Relaxed structures from a DFT study of Fe in place of Ti paired with a vacancy of O at the head-to-tail 90° domain wall on (101) in tetragonal PbTiO3

They can include metastable forms and reference structures, such as a clean host or a free molecule. Learned potentials proposed many of the starting structures, and made any amorphous part.

The defect with the wall at one place (FeO155Pb52Ti51, charge +1, net moment 5 μB), relaxed in r2SCAN+rVV10:
259
Lattice="5.7218 7.7498 0 -5.7218 7.7498 0 3.587 -0.0001 37.0891" pbc="T T T"
O -4.17 5.814 0.404
O 1.552 5.814 0.409
O -4.171 9.687 0.406
O 1.551 9.69 0.406
O -1.3 1.94 0.463
O -1.298 5.814 0.46
O -1.3 9.687 0.463
O -1.299 13.564 0.463
O 0.145 3.876 1.831
O 0.145 7.751 1.831
O 5.866 7.751 1.831
O 0.144 11.626 1.831
Ti -0.04 1.938 2.1
Ti -0.039 5.814 2.1
Ti -0.04 9.689 2.1
Ti -0.041 13.563 2.1
Pb 2.727 3.876 2.233
Pb -2.995 7.751 2.233
Pb 2.727 7.751 2.233
Pb 2.727 11.626 2.233
O 1.494 1.938 3.273
O -1.367 5.814 3.282
O 1.493 5.814 3.273
O 4.354 5.813 3.284
O -1.367 9.688 3.284
O 1.494 9.689 3.273
O 4.355 9.689 3.284
O 1.494 13.563 3.272
O 2.809 3.876 4.691
O -2.913 7.751 4.69
O 2.809 7.751 4.691
O 2.809 11.626 4.69
Ti -3.161 5.813 4.963
Ti 2.561 5.813 4.964
Ti -3.161 9.688 4.964
Ti 2.561 9.688 4.963
Pb -0.415 3.876 5.076
Pb -0.415 7.751 5.076
Pb 5.307 7.751 5.077
Pb -0.415 11.625 5.077
O 1.25 1.938 6.14
O -1.603 5.813 6.133
O 1.25 5.813 6.14
O 4.119 5.813 6.134
O -1.603 9.688 6.133
O 1.25 9.688 6.139
O 4.119 9.688 6.133
O 1.25 13.563 6.14
O -0.298 3.876 7.558
O -0.299 7.75 7.558
O 5.423 7.75 7.559
O -0.299 11.625 7.559
Ti -0.555 1.938 7.821
Ti -0.555 5.813 7.821
Ti -0.555 9.688 7.821
Ti -0.555 13.563 7.822
Pb 2.186 3.875 7.937
Pb -3.536 7.75 7.937
Pb 2.186 7.75 7.936
Pb 2.186 11.625 7.937
O 1.013 1.938 8.994
O -1.864 5.813 9.001
O 1.013 5.813 8.993
O 3.858 5.813 9.002
O -1.864 9.688 9.002
O 1.013 9.688 8.993
O 3.858 9.688 9.002
O 1.013 13.563 8.994
O 2.318 3.875 10.419
O -3.404 7.75 10.419
O 2.318 7.75 10.419
O 2.318 11.625 10.419
Ti 2.073 1.938 10.677
Ti 2.073 5.813 10.676
Ti 2.073 9.688 10.677
Ti 2.073 13.563 10.678
Pb -0.915 3.875 10.782
Pb -0.915 7.75 10.783
Pb 4.807 7.75 10.782
Pb -0.915 11.625 10.782
O -2.084 5.813 11.847
O 3.638 5.813 11.847
O -2.084 9.688 11.847
O 3.638 9.687 11.847
O 0.761 1.938 11.865
O 0.761 5.813 11.865
O 0.761 9.688 11.865
O 0.761 13.562 11.867
O -0.76 3.875 13.258
O -0.76 7.75 13.258
O 4.962 7.75 13.258
O -0.76 11.625 13.258
Ti -0.944 5.812 13.527
Ti 4.778 5.812 13.526
Ti -0.943 9.688 13.527
Ti 4.779 9.687 13.527
Pb 1.796 3.875 13.601
Pb -3.925 7.75 13.604
Pb 1.796 7.749 13.601
Pb 1.797 11.625 13.603
O 0.569 1.938 14.67
O -2.302 5.812 14.727
O 0.568 5.813 14.671
O 3.42 5.813 14.725
O -2.301 9.687 14.727
O 0.569 9.687 14.67
O 3.421 9.688 14.727
O 0.568 13.562 14.674
O 1.964 3.875 16.093
O 1.964 7.75 16.093
O -3.756 7.75 16.095
O 1.965 11.624 16.095
Ti 2.159 1.939 16.335
Ti 2.156 5.812 16.335
Ti 2.159 9.686 16.335
Ti 2.156 13.562 16.338
Pb -0.6 3.875 16.452
Pb -0.6 7.749 16.452
Pb 5.122 7.744 16.456
Pb -0.6 11.631 16.456
O 0.614 1.938 17.522
O -2.248 5.812 17.54
O 0.613 5.812 17.524
O 3.475 5.812 17.536
O -2.246 9.688 17.539
O 0.614 9.687 17.522
O 3.475 9.686 17.539
O 0.615 13.562 17.529
O -0.717 3.876 18.938
O -0.717 7.749 18.938
O 5.013 7.749 18.941
O -0.709 11.626 18.941
Ti -0.467 5.812 19.188
Ti 5.264 5.812 19.205
Ti -0.461 9.689 19.183
Ti 5.261 9.686 19.183
Pb 2.528 3.885 19.286
Pb 2.528 7.74 19.286
Pb -3.202 7.754 19.275
Pb 2.52 11.621 19.275
O 0.838 1.948 20.382
O -2.039 5.812 20.369
O 0.834 5.812 20.383
O 3.694 5.812 20.368
O -2.025 9.68 20.374
O 0.838 9.677 20.382
O 3.697 9.695 20.374
O 0.853 13.562 20.396
O 2.37 3.866 21.788
O -3.353 7.741 21.785
O 2.37 7.76 21.787
O 2.369 11.634 21.784
Ti 2.633 1.924 22.029
Ti 2.633 9.701 22.029
Ti 2.592 13.562 22.008
Pb -0.073 3.826 22.102
Ti 2.609 5.813 22.056
Pb -0.073 7.799 22.102
Pb 5.592 7.746 22.157
Pb -0.13 11.629 22.157
O 1.052 1.92 23.213
O -1.798 5.812 23.227
O 1.071 5.813 23.224
O 3.93 5.813 23.228
O -1.804 9.696 23.241
O 1.052 9.705 23.213
O 3.918 9.68 23.24
O 1.051 13.562 23.218
Fe -0.37 5.813 24.561
O 5.423 7.745 24.631
O -0.299 11.631 24.631
O -0.243 3.864 24.665
O -0.243 7.762 24.665
Ti 5.689 5.813 24.89
Ti -0.005 9.651 24.886
Ti 5.717 9.725 24.886
Pb 3.015 3.838 24.978
Pb 3.016 7.788 24.978
Pb -2.804 7.792 25.061
Pb 2.917 11.584 25.061
O 1.299 1.915 26.078
O -1.577 5.813 26.09
O 4.088 5.813 26.073
O -1.599 9.715 26.056
O 1.299 9.711 26.078
O 4.123 9.661 26.056
O 1.27 13.563 26.077
O 2.823 3.916 27.474
O 2.823 7.71 27.474
O -2.869 7.767 27.506
O 2.853 11.609 27.506
Ti 3.099 1.967 27.757
Ti 3.187 5.813 27.833
Ti 3.099 9.659 27.757
Ti 3.135 13.563 27.756
Pb 0.332 3.835 27.918
Pb 0.332 7.791 27.919
Pb 6.118 7.753 27.89
Pb 0.396 11.623 27.89
O 1.535 1.963 28.919
O -1.291 5.813 28.946
O 1.538 5.813 28.863
O -1.301 9.697 28.916
O 1.536 9.664 28.919
O 4.421 9.679 28.916
O 1.56 13.563 28.933
O 4.477 5.813 29.003
O 0.252 3.876 30.324
O 0.252 7.751 30.324
O 6.007 7.76 30.37
O 0.286 11.617 30.37
Ti 0.503 5.813 30.605
Ti 6.246 5.814 30.632
Ti 0.514 9.696 30.646
Ti 6.235 9.681 30.646
Pb 3.493 3.87 30.789
Pb -2.24 7.744 30.762
Pb 3.493 7.757 30.789
Pb 3.482 11.633 30.762
O 1.839 1.954 31.802
O -1.036 5.814 31.791
O 1.831 5.814 31.76
O 4.691 5.814 31.813
O -1.04 9.682 31.8
O 1.839 9.673 31.802
O 4.682 9.695 31.8
O 1.845 13.564 31.801
O 3.39 3.877 33.226
O -2.338 7.751 33.223
O 3.39 7.75 33.226
O 3.384 11.626 33.223
Ti 3.622 1.935 33.511
Ti 3.635 5.814 33.511
Ti 3.622 9.693 33.511
Ti 3.622 13.564 33.501
Pb 0.883 3.881 33.624
Pb 0.883 7.746 33.624
Pb 6.606 7.749 33.626
Pb 0.885 11.629 33.626
O 2.069 1.94 34.663
O -0.777 5.814 34.672
O 2.067 5.814 34.654
O 4.95 5.814 34.687
O -0.776 9.685 34.679
O 2.069 9.688 34.663
O 4.946 9.692 34.679
O 2.069 13.564 34.661
O 0.752 3.877 36.072
O 0.753 7.75 36.072
O 6.474 7.752 36.075
O 0.752 11.625 36.075
Ti 0.925 5.814 36.365
Ti 6.643 5.814 36.367
Ti 0.923 9.688 36.366
Ti 6.644 9.689 36.366
Pb 3.895 3.874 36.462
Pb -1.826 7.748 36.459
Pb 3.895 7.754 36.462
Pb 3.895 11.629 36.459

The defect with the wall at one place (FeO155Pb52Ti51, charge +1, net moment 5 μB), relaxed in r2SCAN+rVV10:
259
Lattice="5.7218 7.7498 0 -5.7218 7.7498 0 2.1353 -0.0001 37.0891" pbc="T T T"
O 1.096 1.936 0.404
O 1.093 5.813 0.399
O 1.096 9.69 0.404
O 1.095 13.563 0.401
O -1.756 5.813 0.454
O 3.961 5.813 0.465
O -1.757 9.689 0.459
O 3.965 9.687 0.459
O -0.304 3.874 1.823
O 5.418 7.75 1.828
O -0.304 7.751 1.823
O -0.304 11.626 1.828
Ti -0.496 1.937 2.071
Ti -0.493 5.813 2.063
Ti -0.496 9.689 2.071
Ti -0.5 13.563 2.072
Pb 2.266 3.872 2.194
Pb -3.457 7.751 2.192
Pb 2.266 7.754 2.194
Pb 2.265 11.624 2.192
O 1.043 1.944 3.262
O -1.814 5.813 3.261
O 1.049 5.813 3.251
O 3.914 5.813 3.284
O -1.815 9.689 3.271
O 1.043 9.682 3.262
O 3.907 9.687 3.271
O 1.045 13.563 3.252
O 2.372 3.878 4.675
O 2.372 7.748 4.675
O -3.362 7.756 4.673
O 2.36 11.62 4.673
Ti -3.625 5.813 4.922
Ti 2.114 5.813 4.922
Ti -3.614 9.689 4.932
Ti 2.108 9.687 4.932
Pb -0.871 3.875 5.003
Pb 4.854 7.744 5.038
Pb -0.871 7.752 5.003
Pb -0.868 11.632 5.038
O 0.812 1.958 6.131
O -2.053 5.813 6.077
O 0.803 5.813 6.099
O 3.669 5.813 6.136
O -2.045 9.699 6.109
O 0.812 9.668 6.131
O 3.677 9.677 6.109
O 0.804 13.563 6.118
O -0.747 3.878 7.502
O -0.747 7.749 7.502
O 5.005 7.764 7.559
O -0.717 11.613 7.559
Ti -1.037 5.813 7.739
Ti -0.989 1.956 7.761
Ti 4.73 5.813 7.798
Ti -0.989 9.671 7.762
Pb 1.744 3.883 7.879
Pb -3.969 7.746 7.919
Pb 1.744 7.744 7.879
Pb 1.753 11.63 7.919
O -2.32 5.813 8.948
O 0.534 5.813 8.889
O 0.588 2 8.981
O 3.478 5.813 9.032
O 0.588 9.626 8.981
O -2.286 9.694 8.971
O 3.436 9.682 8.971
O 0.588 13.563 8.959
O -3.881 7.748 10.389
O 1.841 11.628 10.389
O 1.984 3.929 10.5
Fe 1.463 5.813 10.518
O 1.984 7.698 10.5
Ti 1.647 1.981 10.644
Pb 4.451 7.893 10.643
Ti 1.647 9.646 10.644
Pb -1.271 11.484 10.643
Ti 1.555 13.563 10.668
Pb -1.373 3.929 10.772
Pb -1.373 7.698 10.771
O 0.33 1.943 11.826
O -2.587 5.813 11.832
O -2.494 9.634 11.781
O 0.329 9.684 11.826
O 3.228 9.743 11.781
O 0.171 13.563 11.795
O 0.279 5.813 11.928
O 4.4 7.685 13.088
O -1.322 11.691 13.088
O -1.231 3.86 13.258
O -1.231 7.767 13.258
Ti -1.417 5.813 13.494
Ti -1.416 9.714 13.468
Ti 4.305 9.662 13.468
Pb 1.329 3.941 13.58
Ti 4.492 5.813 13.566
Pb 1.329 7.686 13.58
Pb -4.261 7.831 13.639
Pb 1.461 11.546 13.639
O 2.963 5.814 14.511
O 0.104 1.859 14.65
O -2.764 9.686 14.626
O 2.958 9.691 14.626
O 0.104 9.768 14.65
O -2.751 5.813 14.673
O 0.107 5.813 14.694
O 0.127 13.563 14.728
O 1.417 3.87 16.069
O -4.25 7.746 16.079
O 1.417 7.757 16.069
O 1.472 11.631 16.079
Ti 1.192 1.943 16.352
Ti 1.18 5.813 16.365
Ti 1.192 9.683 16.352
Ti 1.25 13.563 16.41
Pb -1.759 3.865 16.489
Pb -1.759 7.761 16.489
Pb 3.932 7.757 16.492
Pb -1.789 11.62 16.492
O -0.12 1.929 17.524
O -2.942 5.813 17.54
O 2.766 5.813 17.488
O -2.966 9.696 17.509
O -0.121 9.698 17.524
O 2.755 9.68 17.509
O -0.113 5.813 17.552
O -0.089 13.563 17.552
O 4.041 7.748 18.936
O -1.681 11.628 18.936
O -1.679 3.872 18.953
O -1.679 7.754 18.953
Ti 3.813 5.813 19.227
Ti -1.916 9.687 19.232
Ti 3.805 9.69 19.232
Ti -1.904 5.813 19.25
Pb 0.831 3.872 19.358
Pb 0.831 7.755 19.358
Pb 6.546 7.752 19.356
Pb 0.824 11.624 19.356
O 2.477 1.942 20.396
O -0.363 5.813 20.4
O 2.478 5.813 20.385
O 5.349 5.813 20.395
O -0.37 9.694 20.39
O 2.477 9.684 20.396
O 5.352 9.682 20.39
O 2.482 13.563 20.407
O 0.941 3.875 21.803
O 0.941 7.751 21.803
O 6.665 7.75 21.806
O 0.943 11.626 21.806
Ti 0.77 1.938 22.099
Ti 0.77 5.813 22.102
Ti 0.77 9.688 22.099
Ti 0.772 13.563 22.1
Pb 3.525 3.876 22.191
Pb 3.525 7.75 22.191
Pb -2.2 7.752 22.193
Pb 3.522 11.624 22.193
O 2.276 1.939 23.223
O 2.28 5.813 23.22
O 2.276 9.687 23.223
O 2.277 13.563 23.227
O -0.595 5.813 23.285
O 5.127 5.813 23.283
O -0.597 9.688 23.282
O 5.125 9.688 23.282
O 3.677 3.876 24.649
O 3.677 7.75 24.649
O -2.045 7.751 24.651
O 3.677 11.625 24.651
Ti -1.858 5.813 24.923
Ti 3.864 5.813 24.921
Ti -1.858 9.688 24.922
Ti 3.864 9.688 24.922
Pb 1.101 3.875 25.056
Pb 6.823 7.75 25.056
Pb 1.101 7.751 25.056
Pb 1.101 11.626 25.056
O 2.327 1.939 26.092
O -0.534 5.813 26.107
O 2.326 5.813 26.091
O 5.188 5.813 26.106
O -0.533 9.688 26.105
O 2.327 9.687 26.092
O 5.188 9.687 26.105
O 2.327 13.563 26.093
O 1.009 3.875 27.509
O 1.009 7.75 27.509
O 6.731 7.75 27.51
O 1.009 11.625 27.51
Ti 1.254 1.938 27.785
Ti 1.253 5.813 27.785
Ti 1.254 9.688 27.785
Ti 1.254 13.563 27.786
Pb 4.23 3.876 27.9
Pb -1.491 7.75 27.9
Pb 4.23 7.75 27.9
Pb 4.231 11.625 27.9
O 2.565 1.938 28.96
O -0.304 5.813 28.954
O 2.565 5.813 28.959
O 5.418 5.813 28.955
O -0.304 9.688 28.954
O 2.565 9.688 28.96
O 5.418 9.688 28.954
O 2.565 13.563 28.961
O 4.11 3.875 30.378
O -1.612 7.75 30.378
O 4.11 7.75 30.378
O 4.11 11.625 30.378
Ti -1.359 5.813 30.643
Ti 4.363 5.813 30.643
Ti -1.359 9.688 30.643
Ti 4.363 9.688 30.643
Pb 1.621 3.875 30.76
Pb 1.621 7.75 30.76
Pb 7.343 7.75 30.76
Pb 1.621 11.625 30.76
O 2.796 1.938 31.814
O -0.05 5.813 31.822
O 2.795 5.813 31.813
O 5.671 5.813 31.823
O -0.05 9.688 31.822
O 2.796 9.688 31.814
O 5.672 9.687 31.822
O 2.796 13.563 31.814
O 1.487 3.875 33.238
O 7.209 7.75 33.239
O 1.487 7.75 33.238
O 1.487 11.625 33.239
Ti 1.73 1.938 33.499
Ti 1.73 5.813 33.498
Ti 1.73 9.688 33.499
Ti 1.73 13.563 33.499
Pb 4.718 3.876 33.606
Pb 4.718 7.75 33.606
Pb -1.004 7.75 33.605
Pb 4.718 11.625 33.605
O 3.042 1.938 34.686
O 0.165 5.813 34.666
O 3.043 5.813 34.685
O 5.888 5.813 34.67
O 0.166 9.688 34.668
O 3.042 9.688 34.686
O 5.888 9.687 34.667
O 3.043 13.563 34.686
O 4.561 3.875 36.078
O -1.161 7.75 36.077
O 4.561 7.75 36.078
O 4.561 11.625 36.077
Ti -0.979 5.813 36.347
Ti 4.742 5.813 36.35
Ti -0.978 9.688 36.349
Ti 4.743 9.687 36.349
Pb 2.003 3.874 36.426
Pb 7.727 7.75 36.427
Pb 2.003 7.752 36.426
Pb 2.005 11.625 36.427

The defect with the wall at one place (FeO155Pb52Ti51, charge +1, net moment 5 μB), relaxed in r2SCAN+rVV10:
259
Lattice="5.7218 7.7498 0 -5.7218 7.7498 0 3.587 -0.0001 37.0891" pbc="T T T"
O -4.181 5.814 0.414
O 1.541 5.814 0.413
O -4.181 9.689 0.414
O 1.541 9.688 0.414
O -1.311 1.939 0.472
O -1.311 5.814 0.472
O -1.311 9.689 0.472
O -1.311 13.563 0.472
O 0.137 3.876 1.839
O 0.137 7.751 1.839
O 5.859 7.751 1.839
O 0.137 11.626 1.839
Ti -0.052 1.938 2.097
Ti -0.052 5.813 2.097
Ti -0.052 9.688 2.097
Ti -0.052 13.563 2.097
Pb 2.713 3.876 2.225
Pb -3.009 7.751 2.225
Pb 2.713 7.751 2.225
Pb 2.713 11.626 2.225
O 1.485 1.939 3.276
O -1.375 5.813 3.289
O 1.485 5.813 3.276
O 4.347 5.813 3.289
O -1.375 9.688 3.289
O 1.485 9.688 3.276
O 4.347 9.688 3.289
O 1.485 13.563 3.276
O 2.801 3.876 4.694
O -2.921 7.751 4.694
O 2.801 7.751 4.694
O 2.801 11.626 4.694
Ti -3.174 5.813 4.958
Ti 2.548 5.813 4.958
Ti -3.174 9.688 4.958
Ti 2.548 9.688 4.958
Pb -0.43 3.875 5.064
Pb -0.43 7.751 5.064
Pb 5.292 7.75 5.064
Pb -0.43 11.626 5.064
O 1.242 1.938 6.141
O -1.612 5.813 6.134
O 1.241 5.813 6.141
O 4.109 5.813 6.134
O -1.612 9.688 6.134
O 1.242 9.688 6.141
O 4.11 9.688 6.134
O 1.241 13.563 6.141
O -0.307 3.875 7.561
O -0.307 7.75 7.561
O 5.414 7.75 7.56
O -0.308 11.626 7.56
Ti -0.569 1.938 7.813
Ti -0.568 5.813 7.813
Ti -0.569 9.688 7.813
Ti -0.569 13.563 7.813
Pb 2.171 3.875 7.922
Pb -3.551 7.75 7.921
Pb 2.171 7.751 7.922
Pb 2.17 11.625 7.921
O 1.003 1.937 8.991
O -1.874 5.813 9.001
O 1.002 5.813 8.992
O 3.846 5.813 8.999
O -1.875 9.687 8.999
O 1.002 9.689 8.991
O 3.847 9.688 8.999
O 1.002 13.563 8.992
O 2.308 3.874 10.418
O -3.412 7.749 10.417
O 2.308 7.752 10.418
O 2.31 11.626 10.417
Ti 2.063 1.937 10.665
Ti 2.065 5.813 10.664
Ti 2.062 9.688 10.665
Ti 2.065 13.563 10.664
Pb -0.923 3.876 10.763
Pb -0.923 7.749 10.763
Pb 4.799 7.748 10.766
Pb -0.923 11.627 10.766
O -2.089 5.813 11.844
O 3.63 5.813 11.837
O -2.094 9.685 11.839
O 3.628 9.69 11.839
O 0.75 1.937 11.861
O 0.758 5.813 11.865
O 0.75 9.689 11.861
O 0.755 13.563 11.861
O 4.95 7.749 13.249
O -0.772 11.626 13.249
O -0.763 3.876 13.252
O -0.762 7.75 13.252
Ti -0.941 5.812 13.513
Ti 4.778 5.812 13.514
Ti -0.935 9.687 13.503
Ti 4.787 9.687 13.504
Pb 1.814 3.875 13.572
Pb -3.897 7.74 13.581
Pb 1.814 7.75 13.572
Pb 1.825 11.634 13.581
O 0.56 1.926 14.664
O -2.308 5.813 14.699
O 0.581 5.813 14.676
O 3.405 5.813 14.703
O -2.304 9.693 14.711
O 0.56 9.699 14.665
O 3.418 9.682 14.711
O 0.561 13.562 14.667
O 1.958 3.881 16.069
O 1.958 7.744 16.069
O -3.768 7.758 16.074
O 1.954 11.617 16.074
Ti 2.161 1.952 16.311
Ti 2.104 5.812 16.288
Ti 2.16 9.673 16.311
Ti 2.129 13.562 16.343
Pb -0.618 3.879 16.444
Pb -0.618 7.745 16.444
Pb 5.17 7.804 16.391
Pb -0.552 11.569 16.389
O 0.602 1.955 17.5
O -2.248 5.812 17.514
O 0.606 5.812 17.504
O 3.46 5.812 17.519
O -2.266 9.677 17.533
O 0.602 9.67 17.5
O 3.456 9.698 17.532
O 0.626 13.562 17.521
Fe 4.877 5.811 18.846
O -0.763 3.881 18.909
O -0.763 7.744 18.909
O 5.014 7.763 18.944
O -0.708 11.612 18.945
Ti -0.51 5.812 19.178
Ti -0.479 9.724 19.172
Ti 5.243 9.651 19.172
Pb 2.445 3.835 19.336
Pb -3.18 7.79 19.252
Pb 2.446 7.789 19.336
Pb 2.542 11.585 19.252
O -2.068 9.659 20.342
O 3.654 9.716 20.342
O 0.826 1.961 20.361
O -2.102 5.813 20.358
O 0.797 5.813 20.36
O 3.674 5.813 20.377
O 0.826 9.664 20.362
O 2.371 3.858 21.788
O -3.386 7.707 21.751
O 2.371 7.767 21.788
O 2.336 11.668 21.751
Ti 2.613 1.908 22.036
Ti 2.649 5.813 22.037
Ti 2.613 9.717 22.036
Ti 2.7 13.563 22.114
Pb -0.089 3.872 22.173
Pb -0.089 7.754 22.173
Pb 5.566 7.789 22.2
Pb -0.155 11.586 22.2
O 1.05 13.563 23.144
O 1.048 1.913 23.2
O 1.073 5.813 23.215
O 3.942 5.813 23.231
O -1.791 9.676 23.199
O 1.048 9.713 23.2
O 3.931 9.7 23.2
O -1.734 5.813 23.286
O 5.481 7.751 24.605
O -0.241 11.625 24.605
O -0.206 3.867 24.651
O -0.206 7.759 24.651
Ti 0.032 5.813 24.912
Ti 5.731 5.813 24.886
Ti 0.02 9.681 24.925
Ti 5.742 9.695 24.925
Pb 2.986 3.882 25.044
Pb 2.986 7.744 25.044
Pb -2.725 7.757 25.071
Pb 2.996 11.62 25.071
O 1.335 13.563 26.041
O 1.342 1.923 26.083
O -1.524 5.813 26.094
O 1.35 5.813 26.084
O 4.192 5.813 26.073
O -1.533 9.694 26.081
O 1.342 9.704 26.083
O 4.189 9.682 26.081
O 2.888 3.876 27.504
O -2.828 7.75 27.507
O 2.888 7.751 27.504
O 2.894 11.627 27.507
Ti 3.138 1.943 27.789
Ti 3.138 5.813 27.779
Ti 3.138 9.684 27.789
Ti 3.151 13.563 27.789
Pb 0.392 3.879 27.914
Pb 0.392 7.748 27.914
Pb 6.112 7.747 27.913
Pb 0.39 11.63 27.913
O 1.579 1.937 28.947
O 1.578 5.814 28.946
O 4.451 5.813 28.95
O 1.579 9.69 28.947
O 1.577 13.563 28.939
O -1.265 5.813 28.965
O -1.269 9.692 28.956
O 4.452 9.685 28.956
O 0.281 3.875 30.374
O 6.002 7.75 30.37
O 0.281 7.752 30.374
O 0.28 11.627 30.37
Ti 6.25 5.814 30.648
Ti 0.527 9.689 30.65
Ti 6.249 9.688 30.65
Ti 0.527 5.814 30.65
Pb 3.504 3.878 30.774
Pb 3.504 7.749 30.774
Pb -2.217 7.752 30.776
Pb 3.504 11.625 30.776
O 1.842 1.937 31.82
O -1.032 5.814 31.817
O 1.843 5.814 31.82
O 4.689 5.814 31.813
O -1.034 9.69 31.815
O 1.842 9.69 31.82
O 4.688 9.687 31.815
O 1.844 13.563 31.817
O 3.383 3.876 33.239
O -2.337 7.751 33.239
O 3.383 7.751 33.239
O 3.384 11.626 33.239
Ti 3.622 1.939 33.513
Ti 3.622 5.814 33.512
Ti 3.622 9.688 33.513
Ti 3.623 13.563 33.513
Pb 0.885 3.876 33.626
Pb 0.885 7.751 33.626
Pb 6.607 7.751 33.626
Pb 0.885 11.626 33.626
O 2.063 1.939 34.674
O -0.782 5.814 34.692
O 2.063 5.814 34.674
O 4.939 5.814 34.69
O -0.782 9.689 34.691
O 2.063 9.688 34.674
O 4.939 9.688 34.691
O 2.063 13.563 34.674
O 0.74 3.876 36.085
O 0.74 7.751 36.085
O 6.462 7.751 36.085
O 0.74 11.626 36.085
Ti 0.916 5.814 36.368
Ti 6.639 5.813 36.368
Ti 0.917 9.688 36.368
Ti 6.638 9.688 36.368
Pb 3.895 3.876 36.455
Pb -1.827 7.751 36.455
Pb 3.895 7.751 36.455
Pb 3.895 11.625 36.455
